Cubic Ta6PtAg from first principles

Ta6PtAg was derived from Nb6PtAg (Pm-3; itself a constructed crystal) by replacing Nb by Ta.

r2SCAN: meta-GGA DFT (our DFT code), gave the structure
HSE06: hybrid DFT (our DFT code), at the r2SCAN geometry
PBEsol: plane-wave DFT (our DFT code), relaxed for itself
HSE12s+SOC: hybrid DFT (our DFT code), at the r2SCAN geometry

Computing times, on virtual CPUs of a shared AMD EPYC server
Method | k-points | One run
r2SCAN (our DFT code) | 7×7×7 | 40 s on 1 CPU
PBEsol (our DFT code) | 7×7×7 | 18 s on 1 CPU
r2SCAN+rVV10 (VASP) | 7×7×7 | not given
mBEEF (VASP) | 7×7×7 | not given
HSE06 (our DFT code) | 6×6×6 | 65 s on 4 CPUs
HSE12s+SOC (our DFT code) | 6×6×6 | 1.9 min on 16 CPUs
One run is the wall time to compute the 8-atom cell from scratch, at fixed geometry with those k-points, plus any analysis of its bands, orbitals and charges, which differs between methods.

HSE06 tends to make a metal's bands too wide and its moments too large, so a GGA is often nearer to measurement. HSE12s+SOC tends to make a metal's bands too wide and its moments too large, so a GGA is often nearer to measurement. HSE12s is a refit of the screened hybrid HSE06, with more exact exchange of half the range. The density of states is a broadened average over interpolated bands, and can be 20% or more from the value at the Fermi level itself. A review of the runs doubts the density of states, as the average over energy may be far from the value at the Fermi level itself, and can even change the other way.

The crystal is cubic (Pm-3). Its primitive cell in fractional coordinates:
a, b, c = 5.186, 5.186, 5.186 Å; α, β, γ = 90°, 90°, 90°
Ta 0.2475 0 0.5
Ta 0.7525 0 0.5
Ta 0.5 0.2475 0
Ta 0.5 0.7525 0
Ta 0 0.5 0.2475
Ta 0 0.5 0.7525
Ag 0.5 0.5 0.5
Pt 0 0 0

Property | Method and value
Formation energy (eV/atom) | r2SCAN gives −0.104, PBEsol gives −0.113
Volume per atom (Å³) | r2SCAN gives 17.44, PBEsol gives 17.13
Bulk modulus (GPa) | PBEsol gives 222
Density of states at E_F (states/eV per atom) | r2SCAN gives 1.06, HSE06 gives 0.87, PBEsol gives 1.11, HSE12s+SOC gives 0.91
Shear modulus (GPa) | PBEsol gives 91
Debye temperature from elasticity (K) | PBEsol gives 301
Highest phonon at Γ (cm⁻¹) | PBEsol gives 241

It has no band gap in r2SCAN, and the states at the Fermi level are mainly Ta d. It has none in HSE06 or HSE12s+SOC either.

At 0 K, r2SCAN finds no imaginary vibration in a supercell of 64 atoms.